Relaxed structures from a DFT study of interstitial H in amorphous In-Zn oxide (In:Zn = 1:3)

They can include metastable forms and reference structures, such as a clean host or a free molecule. Learned potentials proposed many of the starting structures, and made any amorphous part.

A periodic cell (HIn18O81Zn54, charge -1), relaxed in r2SCAN:
154
Lattice="12.4634 0 0 0 12.4634 0 0 0 12.4634" pbc="T T T"
O 10.446 3.388 0.023
O 0.401 4.931 0.037
O 10.486 6.984 0.143
O 3.292 3.67 0.37
Zn 7.665 7.827 0.428
Zn 4.324 2.038 0.802
Zn 7.198 4.836 0.807
Zn 3.983 5.443 0.793
Zn 10.946 5.044 0.891
In 10.568 9.094 0.928
O 6.162 11.845 0.973
Zn 2.824 8.176 1.125
O 0.69 1.946 1.169
Zn 8.996 2.783 1.246
O 4.814 8.776 1.166
Zn 9.983 12.108 1.245
Zn 1.569 3.869 1.302
O 0.127 8.437 1.35
Zn 0.744 10.437 1.271
O 8.914 10.393 1.38
In 4.306 10.972 1.367
O 3.265 0.471 1.561
O 2.551 6.395 1.724
O 5.674 5.62 1.85
O 5.736 2.54 1.912
O 8.822 4.618 1.912
O 2.462 9.954 1.913
Zn 6.705 0.908 1.978
O 8.749 1.034 1.987
O 11.543 11.092 1.999
O 7.789 7.594 2.285
O 11.399 5.754 2.702
In 5.69 7.634 2.786
O 10.198 8.34 2.921
Zn 5.402 4.051 3.015
In 9.321 6.287 3.001
Zn 0.343 1.696 3.052
O 1.343 3.425 3.275
In 12.192 7.771 3.417
In 8.528 9.518 3.441
Zn 3.052 0.504 3.562
Zn 2.932 6.429 3.626
O 6.461 9.54 3.647
O 4.085 11.288 3.618
O 11.04 1.114 3.868
Zn 0.197 4.829 3.887
O 6.747 0.603 3.991
O 3.873 8.162 4.037
In 8.854 0.757 4.095
O 3.856 4.797 4.101
In 2.635 9.844 4.115
In 11.664 11.464 4.058
O 1.159 0.265 4.19
O 0.492 9.635 4.23
Zn 5.894 11.354 4.261
O 1.178 6.53 4.416
O 9.359 11.217 4.523
Zn 2.726 3.347 4.735
O 6.253 3.729 4.762
O 6.096 6.943 4.832
O 8.78 5.606 4.932
O 3.719 1.614 5.036
Zn 5.722 1.866 5.092
O 11.244 7.259 5.307
Zn 5.473 8.821 5.346
O 11.689 4.051 5.42
Zn 5.207 5.314 5.413
Zn 10.903 2.278 5.468
Zn 7.993 3.905 5.488
O 8.966 2.212 5.6
O 8.734 8.747 5.717
Zn 10.516 5.491 5.784
Zn 7.743 7.065 5.819
O 6.287 10.769 6.038
Zn 0.757 0.577 6.092
Zn 0.501 6.752 6.234
O 11.922 11.476 6.169
Zn 0.466 9.84 6.273
O 2.417 10.049 6.307
O 2.115 3.469 6.561
In 8.297 10.637 6.635
O 5.765 1.735 7.035
O 11.86 1.687 7.057
Zn 0.249 3.571 7.067
In 10.377 8.169 7.088
O 4.862 8.695 7.18
In 3.695 1.326 7.326
O 4.755 5.222 7.311
H 0.86 5.593 7.277
O 0.062 8.34 7.371
O 7.798 3.824 7.523
O 8.784 0.033 7.637
O 10.309 6.118 7.603
Zn 2.993 8.649 7.592
Zn 8.499 1.963 7.688
O 7.331 6.804 7.691
Zn 10.786 12.031 7.671
O 1.759 0.565 7.752
Zn 5.399 10.562 7.755
Zn 5.324 6.965 7.945
O 10.07 10.08 7.926
In 2.751 4.792 8.064
Zn 2.317 11.227 8.084
In 5.788 3.509 8.154
Zn 8.565 5.452 8.337
O 7.208 10.215 8.549
O 4.157 11.844 8.466
O 2.719 6.979 8.557
O 3.784 2.908 8.686
Zn 0.168 1.562 9.008
O 12.391 3.767 8.99
Zn 11.368 5.433 9.148
Zn 0.881 8.01 9.103
Zn 7.371 8.325 9.065
O 1.948 9.687 9.149
Zn 7.508 12.06 9.236
O 11.417 12.454 9.468
O 9.194 7.969 9.619
O 8.761 2.081 9.718
O 5.727 7.578 9.765
O 9.583 5.091 9.961
In 9.642 9.905 10.012
O 6.238 0.674 10.089
O 12.383 6.774 10.137
O 5.782 3.956 10.23
O 2.549 4.764 10.189
Zn 4.578 12.273 10.422
Zn 9.774 0.677 10.489
Zn 2.944 6.65 10.529
Zn 3.788 3.25 10.681
Zn 0.837 4.014 10.752
Zn 6.006 5.809 10.758
O 8.635 11.524 10.818
O 0.773 1.968 10.877
Zn 6.828 2.253 10.853
Zn 9.189 3.553 10.957
Zn 9.362 6.67 11.047
Zn 2.296 9.989 11.027
Zn 11.926 11.559 11.16
O 3.781 1.354 11.404
In 5.161 8.651 11.513
O 11.133 9.789 11.466
O 4.144 10.563 11.488
O 4.465 6.569 11.741
O 2.089 8.102 11.669
O 7.186 9.188 11.7
O 7.567 6.202 11.873
O 1.215 11.358 11.986
O 10.786 0.417 12.147
In 0.249 7.05 12.178
In 1.953 0.86 12.324
Zn 11.778 2.076 12.265
O 7.679 3.179 12.255
Zn 7.534 10.953 12.437

A periodic cell (HIn18O81Zn54, charge -1), relaxed in HSE06:
154
Lattice="12.4634 0 0 0 12.4634 0 0 0 12.4634" pbc="T T T"
O 10.454 3.391 0.016
O 0.402 4.946 0.036
O 10.492 6.993 0.149
O 3.288 3.674 0.385
Zn 7.64 7.812 0.431
Zn 4.304 2.049 0.819
Zn 7.215 4.832 0.81
Zn 3.985 5.447 0.805
Zn 10.951 5.045 0.899
In 10.579 9.089 0.928
O 6.156 11.825 0.993
Zn 2.825 8.171 1.124
O 0.701 1.943 1.173
Zn 8.996 2.782 1.227
O 4.812 8.762 1.176
Zn 1.57 3.877 1.31
Zn 0.748 10.437 1.271
Zn 9.99 12.104 1.251
O 0.124 8.433 1.352
O 8.932 10.377 1.366
In 4.302 10.965 1.371
O 3.268 0.465 1.561
O 2.552 6.396 1.732
O 5.735 2.528 1.918
O 8.839 4.621 1.912
O 5.683 5.625 1.853
O 2.467 9.954 1.912
Zn 6.709 0.898 1.986
O 8.756 1.037 1.996
O 11.553 11.102 2.012
O 7.795 7.585 2.287
O 11.393 5.764 2.712
In 5.704 7.637 2.79
O 10.197 8.34 2.913
Zn 5.418 4.051 3.013
In 9.322 6.29 2.996
Zn 0.349 1.706 3.06
O 1.333 3.437 3.286
In 12.186 7.775 3.416
In 8.544 9.525 3.428
Zn 3.063 0.493 3.587
Zn 2.922 6.423 3.63
O 6.488 9.538 3.627
O 4.084 11.276 3.623
O 11.044 1.115 3.881
Zn 0.184 4.834 3.912
O 6.76 0.592 4
O 3.88 8.162 4.028
In 8.863 0.748 4.092
O 3.869 4.8 4.091
In 2.641 9.829 4.102
In 11.674 11.481 4.058
O 1.165 0.274 4.185
O 0.502 9.64 4.209
Zn 5.909 11.34 4.244
O 1.169 6.544 4.424
O 9.369 11.218 4.496
Zn 2.738 3.356 4.745
O 6.257 3.731 4.77
O 6.102 6.958 4.834
O 8.772 5.618 4.918
O 3.733 1.621 5.075
Zn 5.742 1.867 5.099
O 11.241 7.276 5.293
Zn 5.463 8.821 5.336
O 11.638 4.063 5.42
Zn 5.211 5.325 5.399
Zn 10.894 2.275 5.485
Zn 8.004 3.905 5.48
O 8.955 2.196 5.592
O 8.743 8.765 5.716
Zn 10.498 5.521 5.787
Zn 7.75 7.078 5.822
O 6.283 10.739 6.024
Zn 0.775 0.58 6.097
Zn 0.492 6.755 6.238
Zn 0.482 9.852 6.243
O 11.923 11.483 6.16
O 2.428 10.035 6.288
O 2.056 3.662 6.514
In 8.277 10.621 6.648
In 10.391 8.193 7.047
O 5.84 1.724 7.053
O 11.901 1.711 7.052
Zn 0.221 3.62 7.072
O 4.842 8.679 7.172
In 3.791 1.249 7.35
O 4.773 5.238 7.306
H 0.706 5.64 7.374
O 0.056 8.371 7.355
O 7.798 3.834 7.515
O 8.777 0.004 7.629
O 10.29 6.169 7.599
Zn 2.983 8.636 7.592
O 1.839 0.555 7.694
Zn 8.434 1.934 7.671
O 7.346 6.832 7.699
Zn 5.401 10.52 7.747
Zn 10.78 12 7.671
Zn 5.358 6.977 7.94
O 10.065 10.06 7.94
In 5.793 3.532 8.119
In 2.776 4.81 8.051
Zn 2.343 11.217 8.065
Zn 8.568 5.463 8.331
O 2.687 6.963 8.547
O 7.198 10.199 8.538
O 4.19 11.82 8.479
O 3.799 2.902 8.608
Zn 0.092 1.617 9.024
O 12.344 3.761 9.01
Zn 11.361 5.463 9.135
Zn 0.863 8.014 9.085
Zn 7.37 8.329 9.117
O 1.951 9.688 9.142
Zn 7.507 12.019 9.253
O 11.408 12.46 9.461
O 8.745 2.066 9.712
O 9.171 7.985 9.696
O 5.709 7.574 9.775
O 9.58 5.091 9.955
In 9.696 9.892 10.022
O 6.256 0.63 10.139
O 12.382 6.787 10.147
O 5.777 3.944 10.196
O 2.558 4.733 10.159
Zn 9.754 0.652 10.483
Zn 2.924 6.629 10.524
Zn 4.59 12.252 10.456
Zn 3.794 3.217 10.627
Zn 0.837 4.017 10.748
Zn 6.843 2.255 10.819
Zn 5.991 5.8 10.761
O 8.652 11.481 10.813
O 0.767 1.968 10.888
Zn 9.202 3.544 10.944
Zn 2.283 9.982 11.026
Zn 9.357 6.646 11.068
Zn 11.931 11.586 11.171
O 3.767 1.356 11.396
In 5.136 8.633 11.526
O 11.162 9.802 11.481
O 4.133 10.538 11.501
O 4.447 6.562 11.734
O 2.079 8.091 11.668
O 7.137 9.174 11.721
O 7.553 6.193 11.873
O 1.223 11.375 11.987
O 10.771 0.425 12.145
O 7.683 3.178 12.242
In 0.241 7.053 12.18
In 1.956 0.868 12.328
Zn 11.78 2.07 12.285
Zn 7.527 10.927 12.444

A periodic cell (HIn18O81Zn54, charge -1), relaxed in r2SCAN:
154
Lattice="12.4634 0 0 0 12.4634 0 0 0 12.4634" pbc="T T T"
O 10.495 3.425 0.003
O 10.445 6.976 0.2
O 3.328 3.673 0.347
Zn 7.668 7.774 0.418
Zn 4.3 2.016 0.835
Zn 7.274 4.809 0.822
Zn 11.008 5.046 0.92
In 10.519 9.13 0.931
Zn 4.112 5.363 0.962
O 6.149 11.816 0.979
O 0.69 1.994 1.08
Zn 9.062 2.78 1.23
O 4.784 8.752 1.22
Zn 0.729 10.481 1.245
Zn 9.956 12.143 1.223
Zn 1.602 3.998 1.284
Zn 2.804 8.103 1.255
O 0.077 8.533 1.263
O 8.889 10.416 1.376
In 4.284 10.957 1.371
O 3.236 0.465 1.555
O 5.779 2.545 1.85
O 2.605 6.279 1.796
O 8.923 4.618 1.916
O 5.808 5.587 1.919
O 2.432 9.939 1.874
O 11.525 11.156 1.949
Zn 6.696 0.886 1.961
O 8.733 1.05 1.981
O 7.825 7.603 2.284
O 11.5 5.787 2.723
In 5.715 7.611 2.818
O 10.228 8.365 2.945
Zn 0.332 1.76 2.991
Zn 5.487 3.986 3.049
In 9.382 6.309 2.991
O 1.342 3.445 3.205
In 12.244 7.862 3.374
In 8.518 9.531 3.428
H 1.563 7.749 3.505
Zn 3.023 0.495 3.572
O 6.459 9.535 3.64
O 4.03 11.257 3.611
O 10.997 1.175 3.849
Zn 2.834 6.381 3.769
O 6.707 0.589 3.987
Zn 0.221 4.829 3.972
O 3.936 4.75 4.037
In 11.615 11.552 4.024
In 8.807 0.777 4.094
O 3.912 8.132 4.081
In 2.583 9.765 4.058
O 1.117 0.368 4.18
O 0.408 9.829 4.226
Zn 5.844 11.335 4.25
O 9.325 11.242 4.512
Zn 2.696 3.422 4.725
O 6.308 3.717 4.809
O 8.866 5.626 4.937
O 6.122 6.92 4.871
O 3.723 1.626 5.002
Zn 5.71 1.863 5.115
O 1.523 5.764 5.079
O 11.478 7.228 5.272
Zn 5.191 5.293 5.417
Zn 5.452 8.8 5.352
Zn 10.865 2.215 5.527
Zn 8.044 3.942 5.525
O 11.658 3.967 5.454
O 8.931 2.186 5.647
O 8.75 8.743 5.646
Zn 10.632 5.517 5.76
Zn 7.774 7.045 5.828
O 6.232 10.717 6.031
Zn 0.729 0.601 6.078
Zn 0.444 9.97 6.235
O 11.845 11.572 6.165
Zn 0.761 6.935 6.325
O 2.409 10.02 6.257
O 2.156 3.257 6.593
In 8.236 10.609 6.631
In 10.419 8.218 6.925
Zn 0.266 3.462 7.023
O 5.703 1.763 7.06
O 11.843 1.689 7.175
O 4.841 8.648 7.208
In 3.599 1.423 7.283
O 4.702 5.225 7.328
O 0.001 8.501 7.365
Zn 2.969 8.5 7.406
O 10.324 6.207 7.544
O 7.791 3.848 7.556
O 8.713 0.013 7.651
O 1.741 0.447 7.739
Zn 8.455 1.958 7.706
O 7.365 6.823 7.711
Zn 10.693 12 7.664
Zn 5.358 10.53 7.767
O 2.117 6.83 7.861
Zn 5.396 6.929 7.919
O 9.992 10.053 7.883
Zn 2.43 11.121 8.028
In 2.65 4.743 8.062
In 5.758 3.531 8.164
Zn 8.616 5.477 8.333
O 4.176 11.868 8.467
O 7.156 10.176 8.551
O 3.745 2.921 8.746
O 0.403 4.376 8.714
Zn 0.298 1.227 8.974
Zn 11.429 5.631 9.079
Zn 0.879 8.081 9.064
O 2.123 9.57 9.133
Zn 7.318 8.316 9.171
Zn 7.473 12.001 9.255
O 11.389 12.319 9.465
O 8.789 2.083 9.711
O 9.126 7.944 9.702
O 5.637 7.521 9.784
O 9.713 5.082 9.912
In 9.677 9.865 9.975
O 12.273 7.008 10.137
O 6.268 0.636 10.17
O 5.811 3.927 10.248
O 2.67 4.859 10.212
Zn 4.57 12.275 10.414
Zn 9.75 0.634 10.46
O 0.728 2.051 10.712
Zn 3.849 3.265 10.723
Zn 0.893 4.071 10.652
Zn 6.01 5.78 10.781
O 8.644 11.467 10.808
Zn 6.873 2.24 10.861
Zn 9.234 3.572 10.931
Zn 2.886 6.502 11.005
Zn 2.331 9.975 11.018
Zn 9.394 6.621 11.064
Zn 11.892 11.521 11.209
O 3.759 1.345 11.395
O 11.127 9.754 11.46
O 4.153 10.554 11.51
In 5.124 8.622 11.565
O 2.125 8.089 11.743
O 7.143 9.146 11.712
O 7.604 6.151 11.858
O 4.575 6.528 11.908
O 1.229 11.377 11.927
O 10.776 0.441 12.116
In 0.153 7.148 12.149
Zn 11.785 2.095 12.173
O 7.753 3.181 12.238
In 1.94 0.885 12.291
O 0.448 5.014 12.397
Zn 7.505 10.925 12.414

A periodic cell (HIn18O81Zn54, charge -1), relaxed in HSE06:
154
Lattice="12.4634 0 0 0 12.4634 0 0 0 12.4634" pbc="T T T"
O 10.504 3.421 0
O 10.442 6.987 0.194
O 3.337 3.679 0.352
Zn 7.657 7.762 0.427
Zn 7.295 4.812 0.828
Zn 4.283 2.018 0.852
Zn 10.999 5.053 0.918
In 10.524 9.129 0.931
Zn 4.128 5.369 0.973
O 6.146 11.797 1.009
O 0.704 1.984 1.073
Zn 9.063 2.779 1.221
O 4.785 8.739 1.231
Zn 0.731 10.475 1.243
Zn 9.967 12.143 1.234
Zn 1.613 4.022 1.281
Zn 2.803 8.096 1.255
O 0.065 8.531 1.252
O 8.905 10.406 1.372
In 4.283 10.948 1.375
O 3.237 0.451 1.555
O 2.605 6.268 1.79
O 5.768 2.523 1.87
O 8.943 4.625 1.916
O 5.821 5.589 1.93
O 2.438 9.939 1.871
Zn 6.702 0.875 1.982
O 8.742 1.053 2
O 11.536 11.166 1.959
O 7.832 7.594 2.292
O 11.488 5.801 2.727
In 5.731 7.619 2.828
O 10.227 8.365 2.939
Zn 0.343 1.756 2.984
In 9.382 6.312 2.992
Zn 5.506 3.985 3.054
O 1.332 3.449 3.2
In 12.239 7.863 3.368
In 8.534 9.537 3.424
H 1.556 7.793 3.457
Zn 3.027 0.472 3.588
O 6.486 9.529 3.634
O 4.03 11.238 3.615
Zn 2.849 6.374 3.756
O 11.003 1.172 3.857
O 6.722 0.578 4.01
O 3.945 4.743 4.039
Zn 0.212 4.829 3.969
In 2.581 9.751 4.045
In 11.622 11.559 4.023
In 8.818 0.765 4.102
O 3.915 8.133 4.071
O 1.117 0.369 4.178
O 0.412 9.837 4.213
Zn 5.855 11.319 4.242
O 9.34 11.239 4.488
Zn 2.694 3.425 4.717
O 6.309 3.712 4.819
O 8.86 5.628 4.929
O 6.12 6.928 4.877
O 3.718 1.623 5.017
O 1.508 5.802 5.039
Zn 5.712 1.857 5.126
O 11.473 7.245 5.262
Zn 5.193 5.293 5.415
Zn 5.439 8.795 5.354
Zn 10.867 2.23 5.521
Zn 8.045 3.932 5.527
O 11.646 3.989 5.459
O 8.936 2.178 5.643
O 8.757 8.753 5.656
Zn 10.621 5.54 5.755
Zn 7.775 7.052 5.828
O 6.236 10.692 6.024
Zn 0.723 0.597 6.08
Zn 0.453 9.976 6.214
O 2.411 10.022 6.246
O 11.841 11.571 6.162
Zn 0.763 6.944 6.312
O 2.158 3.301 6.592
In 8.219 10.589 6.654
In 10.428 8.23 6.904
Zn 0.267 3.48 7.02
O 5.689 1.776 7.074
O 11.861 1.707 7.162
O 4.823 8.643 7.211
In 3.596 1.444 7.28
O 4.701 5.232 7.332
O 12.459 8.512 7.345
Zn 2.956 8.514 7.42
O 10.318 6.236 7.538
O 7.784 3.844 7.557
O 8.707 12.455 7.644
O 1.759 0.46 7.728
Zn 8.454 1.948 7.706
O 7.365 6.83 7.713
Zn 10.686 11.967 7.666
O 2.107 6.83 7.849
Zn 5.35 10.522 7.756
Zn 5.402 6.937 7.922
O 9.982 10.031 7.898
Zn 2.447 11.131 8.016
In 2.651 4.755 8.065
In 5.75 3.545 8.153
Zn 8.618 5.478 8.321
O 7.142 10.172 8.547
O 4.185 11.869 8.47
O 3.743 2.935 8.731
O 0.392 4.394 8.713
Zn 0.297 1.224 8.966
Zn 0.862 8.092 9.046
Zn 11.419 5.65 9.077
O 2.105 9.586 9.13
Zn 7.307 8.319 9.183
Zn 7.473 11.982 9.269
O 11.394 12.315 9.457
O 8.795 2.07 9.711
O 9.099 7.956 9.741
O 5.626 7.522 9.795
O 9.707 5.08 9.906
In 9.693 9.849 9.986
O 12.259 7.031 10.136
O 6.285 0.609 10.214
O 5.813 3.925 10.23
O 2.665 4.856 10.205
Zn 4.572 12.278 10.415
Zn 9.749 0.61 10.454
Zn 0.889 4.067 10.642
O 0.724 2.049 10.71
Zn 3.845 3.258 10.713
Zn 6.882 2.248 10.843
Zn 6.007 5.78 10.783
O 8.654 11.44 10.803
Zn 9.247 3.561 10.927
Zn 2.884 6.484 11.03
Zn 2.329 9.966 11.02
Zn 9.385 6.608 11.065
Zn 11.891 11.529 11.213
O 3.743 1.344 11.395
O 11.126 9.763 11.467
O 4.15 10.531 11.517
In 5.119 8.615 11.579
O 2.11 8.076 11.742
O 7.118 9.137 11.738
O 7.598 6.147 11.862
O 4.575 6.531 11.912
O 1.23 11.385 11.925
O 10.77 0.443 12.115
In 0.138 7.154 12.139
Zn 11.793 2.087 12.181
O 7.758 3.181 12.236
In 1.944 0.878 12.296
O 0.443 5.033 12.39
Zn 7.501 10.91 12.428

A periodic cell (HIn18O81Zn54, charge -1), relaxed in r2SCAN:
154
Lattice="12.4634 0 0 0 12.4634 0 0 0 12.4634" pbc="T T T"
Zn 7.543 10.904 0.004
O 10.479 3.41 0.058
O 10.52 6.951 0.184
O 3.297 3.667 0.333
Zn 7.681 7.738 0.408
Zn 4.352 2.075 0.824
Zn 7.158 4.733 0.797
Zn 4.003 5.424 0.832
Zn 11.118 5.03 0.857
In 10.579 9.082 0.969
O 6.169 11.843 0.972
O 0.657 2.012 1.114
Zn 2.842 8.193 1.245
O 4.818 8.798 1.228
Zn 10.021 12.096 1.187
Zn 9.022 2.772 1.252
Zn 1.587 3.91 1.293
O 0.139 8.46 1.41
O 8.929 10.371 1.387
Zn 0.742 10.492 1.376
In 4.311 11 1.42
O 3.304 0.536 1.604
O 2.556 6.375 1.726
O 5.817 2.589 1.868
O 5.686 5.611 1.862
Zn 6.73 0.917 1.956
O 8.775 0.998 1.961
O 2.469 9.988 1.979
O 8.614 4.469 2.085
O 11.51 11.078 2.052
O 7.809 7.561 2.27
O 11.378 5.674 2.693
In 5.719 7.612 2.792
Zn 0.343 1.689 3.017
In 9.302 6.192 2.95
O 10.204 8.275 2.951
Zn 5.52 4.053 3.061
O 1.371 3.393 3.24
In 12.2 7.734 3.426
In 8.556 9.485 3.451
Zn 3.079 0.529 3.612
Zn 2.95 6.39 3.635
O 6.491 9.529 3.641
O 4.099 11.306 3.664
O 11.052 1.108 3.89
Zn 0.193 4.752 3.918
O 6.744 0.603 3.983
In 8.861 0.741 4.071
O 3.911 4.769 4.069
O 3.868 8.152 4.057
In 11.64 11.457 4.093
O 1.175 0.275 4.179
In 2.642 9.861 4.158
O 1.164 6.437 4.317
O 0.497 9.632 4.266
Zn 5.928 11.34 4.264
O 9.347 11.204 4.54
Zn 2.766 3.329 4.703
O 6.123 6.913 4.844
O 6.27 3.729 4.852
O 8.843 5.619 4.95
O 3.749 1.607 5.142
Zn 5.763 1.858 5.136
Zn 5.508 8.796 5.326
O 11.608 4.006 5.405
Zn 5.169 5.322 5.445
O 11.419 7.278 5.385
Zn 10.876 2.214 5.524
Zn 8.055 3.917 5.495
O 8.939 2.165 5.617
O 8.747 8.73 5.709
Zn 10.601 5.552 5.784
Zn 7.773 7.031 5.843
Zn 0.8 0.569 6.081
O 6.219 10.695 6.051
Zn 0.817 6.974 6.195
O 11.918 11.501 6.192
O 1.932 3.803 6.349
Zn 0.458 9.851 6.296
O 2.419 9.998 6.379
In 8.233 10.589 6.66
Zn 2.894 8.05 6.918
Zn 0.164 3.536 7.047
O 5.89 1.679 7.095
O 11.928 1.696 7.119
In 10.408 8.196 7.058
O 4.762 8.549 7.114
In 3.853 1.117 7.403
O 4.699 5.243 7.359
O 7.804 3.825 7.545
O 0.024 8.427 7.492
O 10.336 6.166 7.606
O 8.733 12.443 7.645
O 1.836 0.498 7.716
Zn 8.37 1.898 7.68
O 7.408 6.789 7.738
Zn 10.723 11.965 7.669
Zn 5.315 10.364 7.763
Zn 5.447 6.939 7.943
In 2.661 4.683 8.039
O 10.002 10.053 7.96
In 5.77 3.527 8.119
Zn 2.304 11.059 8.126
Zn 8.655 5.408 8.359
O 4.146 11.695 8.527
O 3.739 2.846 8.592
O 7.129 10.138 8.554
O 0.414 4.402 8.745
Zn 0.379 1.239 8.959
O 2.804 7.836 9.015
Zn 11.494 5.735 9.142
Zn 7.41 8.299 9.187
H 3.522 8.466 9.176
Zn 0.77 8.518 9.278
Zn 7.477 11.958 9.259
O 11.406 12.397 9.434
O 1.27 10.351 9.574
O 8.78 2.049 9.715
O 9.214 7.939 9.735
O 5.708 7.576 9.782
O 9.771 5.06 9.952
O 6.223 0.645 10.053
O 2.722 4.864 10.149
In 9.721 9.871 10.068
O 5.781 3.917 10.204
O 0.047 7.01 10.171
Zn 9.795 0.624 10.474
Zn 4.602 12.23 10.488
Zn 3.852 3.244 10.644
O 0.758 2.066 10.732
Zn 0.944 4.086 10.656
Zn 2.902 6.696 10.693
Zn 6.893 2.206 10.801
Zn 5.987 5.781 10.757
O 8.635 11.471 10.824
Zn 9.247 3.539 10.938
Zn 12.109 11.448 11.016
Zn 9.404 6.583 11.096
Zn 2.283 10.098 11.197
O 3.784 1.361 11.388
O 11.205 9.755 11.514
O 4.162 10.559 11.53
In 5.155 8.632 11.585
O 7.181 9.138 11.728
O 4.51 6.565 11.8
O 2.152 8.201 11.807
O 7.59 6.107 11.859
O 10.86 0.358 12.086
Zn 11.766 2.054 12.169
O 7.735 3.136 12.204
In 0.286 7.138 12.215
O 1.221 11.477 12.181
In 1.969 0.955 12.344
O 0.491 4.984 12.41

A periodic cell (HIn18O81Zn54, charge -1), relaxed in HSE06:
154
Lattice="12.4634 0 0 0 12.4634 0 0 0 12.4634" pbc="T T T"
Zn 7.539 10.889 0.021
O 10.486 3.41 0.055
O 10.515 6.964 0.179
O 3.307 3.671 0.332
Zn 7.666 7.726 0.417
Zn 4.334 2.07 0.835
Zn 7.179 4.737 0.803
Zn 4.021 5.428 0.835
Zn 11.113 5.04 0.852
In 10.58 9.076 0.976
O 6.166 11.825 1.004
O 0.678 2.011 1.107
Zn 9.024 2.772 1.244
Zn 2.852 8.18 1.234
O 4.824 8.788 1.232
Zn 10.03 12.098 1.205
Zn 1.595 3.925 1.281
O 0.123 8.452 1.407
O 8.946 10.362 1.388
Zn 0.747 10.479 1.38
In 4.31 10.988 1.421
O 3.301 0.516 1.598
O 2.573 6.365 1.724
O 5.799 2.566 1.885
O 5.697 5.616 1.872
Zn 6.734 0.907 1.979
O 8.781 1.003 1.983
O 2.478 9.976 1.977
O 8.63 4.473 2.084
O 11.523 11.088 2.065
O 7.814 7.551 2.278
O 11.351 5.68 2.692
In 5.732 7.616 2.799
Zn 0.35 1.696 3.013
In 9.293 6.19 2.959
O 10.199 8.278 2.953
Zn 5.523 4.051 3.061
O 1.357 3.407 3.235
In 12.189 7.742 3.425
In 8.571 9.494 3.45
Zn 3.079 0.502 3.619
Zn 2.943 6.382 3.631
O 6.517 9.522 3.634
O 4.099 11.284 3.662
O 11.055 1.113 3.896
Zn 0.174 4.763 3.908
O 6.759 0.593 4.005
O 3.881 8.146 4.044
In 8.869 0.736 4.082
O 3.911 4.767 4.074
In 2.651 9.837 4.148
In 11.648 11.47 4.092
O 1.17 0.284 4.178
O 0.51 9.636 4.243
O 1.148 6.447 4.28
Zn 5.935 11.327 4.254
O 9.362 11.207 4.517
Zn 2.758 3.333 4.701
O 6.13 6.921 4.847
O 6.268 3.728 4.853
O 8.839 5.618 4.951
O 3.747 1.602 5.136
Zn 5.76 1.855 5.142
Zn 5.504 8.791 5.326
O 11.607 4.028 5.417
Zn 5.172 5.325 5.439
O 11.429 7.284 5.38
Zn 10.88 2.233 5.519
Zn 8.048 3.91 5.501
O 8.944 2.162 5.615
O 8.758 8.744 5.72
Zn 10.592 5.571 5.786
Zn 7.781 7.04 5.847
O 6.232 10.677 6.038
Zn 0.788 0.566 6.085
Zn 0.833 6.944 6.186
O 11.914 11.493 6.182
Zn 0.479 9.849 6.267
O 1.948 3.768 6.369
O 2.432 10.001 6.357
In 8.22 10.574 6.684
Zn 2.896 8.037 6.929
Zn 0.172 3.54 7.048
In 10.428 8.214 7.033
O 5.864 1.695 7.103
O 11.929 1.706 7.114
O 4.758 8.554 7.116
In 3.835 1.145 7.396
O 4.705 5.244 7.359
O 7.796 3.822 7.549
O 0.011 8.458 7.478
O 10.321 6.202 7.601
O 8.73 12.427 7.641
O 1.84 0.502 7.708
Zn 8.385 1.895 7.686
O 7.4 6.797 7.739
Zn 5.306 10.375 7.742
Zn 10.722 11.93 7.676
Zn 5.443 6.948 7.945
In 2.662 4.702 8.024
O 9.984 10.035 7.978
In 5.763 3.536 8.111
Zn 2.323 11.066 8.114
Zn 8.653 5.416 8.35
O 7.111 10.14 8.548
O 4.154 11.724 8.507
O 3.738 2.862 8.582
O 0.403 4.423 8.738
Zn 0.373 1.228 8.956
O 2.818 7.838 9.031
Zn 11.485 5.753 9.13
Zn 7.397 8.305 9.187
Zn 0.78 8.52 9.249
H 3.533 8.465 9.187
Zn 7.479 11.942 9.273
O 11.408 12.383 9.436
O 1.304 10.344 9.56
O 8.79 2.041 9.717
O 5.699 7.58 9.79
O 9.178 7.952 9.778
O 9.764 5.062 9.945
O 6.242 0.62 10.098
O 2.717 4.867 10.127
In 9.734 9.856 10.079
O 5.783 3.917 10.189
O 0.016 7.042 10.169
Zn 9.791 0.6 10.47
Zn 4.595 12.233 10.48
Zn 3.848 3.243 10.629
Zn 0.942 4.09 10.641
O 0.754 2.067 10.73
Zn 2.901 6.693 10.694
Zn 6.901 2.215 10.786
Zn 5.982 5.787 10.759
O 8.645 11.445 10.823
Zn 9.257 3.536 10.936
Zn 9.395 6.573 11.096
Zn 12.088 11.465 11.053
Zn 2.275 10.09 11.197
O 3.764 1.359 11.384
O 11.194 9.765 11.531
O 4.16 10.542 11.527
In 5.151 8.632 11.591
O 4.507 6.575 11.799
O 2.131 8.19 11.812
O 7.155 9.133 11.757
O 7.583 6.104 11.862
O 10.85 0.372 12.095
Zn 11.777 2.056 12.177
O 7.74 3.136 12.203
In 0.267 7.15 12.199
O 1.221 11.479 12.184
In 1.97 0.946 12.344
O 0.484 5.006 12.401
